Computed properties of Al5Bi3Se3 (Pmm2)

Al5Bi3Se3 was derived from Al5As3Se3 (Pmm2; itself a constructed crystal) by replacing As by Bi.

We optimised the atoms and lattice with plane-wave r2SCAN in our DFT code, keeping the symmetry. We then ran the hybrid HSE06 (VASP) on the result. For comparison we relaxed it with PBEsol (our DFT code).

Computing times, on virtual CPUs of a shared AMD EPYC server
Method | k-points | One run
r2SCAN (our DFT code) | 6×2×4 | 76 s on 1 CPU
PBEsol (our DFT code) | 6×2×4 | 40 s on 1 CPU
rSCAN (VASP) | 6×2×4 | not given
HSE06 (VASP) | 3×1×2 | not given
HSEsol (VASP) | 3×1×2 | not given
One run is the wall time to compute the 11-atom cell from scratch, at fixed geometry with those k-points, plus any analysis of its bands, orbitals and charges, which differs between methods.

Spin-orbit coupling is left out of the properties listed below, though the crystal holds Bi. For the thermal conductivity, force constants were fitted to randomly displaced supercells, with k-meshes of their own, for the phonons' Boltzmann equation with three-phonon, four-phonon and isotope scattering. The crystal is perfect, ordered and at its 0 K volume, and conduction and scattering by electrons are left out. With r2SCAN or PBEsol, half of about 90 measured crystals came within a fifth and nine in ten within a factor of 2, not counting the softest and most anharmonic, for which no value is given. A learned potential lacks long-range dipole forces, and is typically 10 to 25% from DFT.

The crystal is orthorhombic (Pmm2). Its primitive cell in POSCAR format:
Al5Bi3Se3
1.0
4.2411 0 0
0 12.6927 0
0 0 6.1515
Al Bi Se
5 3 3
Direct
0 0 0.9788
0 0.351 0.0368
0 0.649 0.0368
0.5 0.1845 0.4829
0.5 0.8155 0.4829
0.5 0 0.2505
0 0.1849 0.7528
0 0.8151 0.7528
0 0.5 0.8176
0.5 0.3436 0.2626
0.5 0.6564 0.2626

Property | Method and value
Band gap (eV) | r2SCAN gives 0.33, HSE06 gives 0.60, PBEsol gives 0.00
Formation energy (eV/atom) | r2SCAN gives −0.397, PBEsol gives −0.246
Volume per atom (Å³) | r2SCAN gives 30.10, PBEsol gives 29.70
Mean lattice thermal conductivity at 300 K (W/(m K)) | r2SCAN gives 6.8

In r2SCAN the gap is direct; the valence edge is mainly Bi p.

At 0 K, r2SCAN finds no imaginary vibration at the zone centre.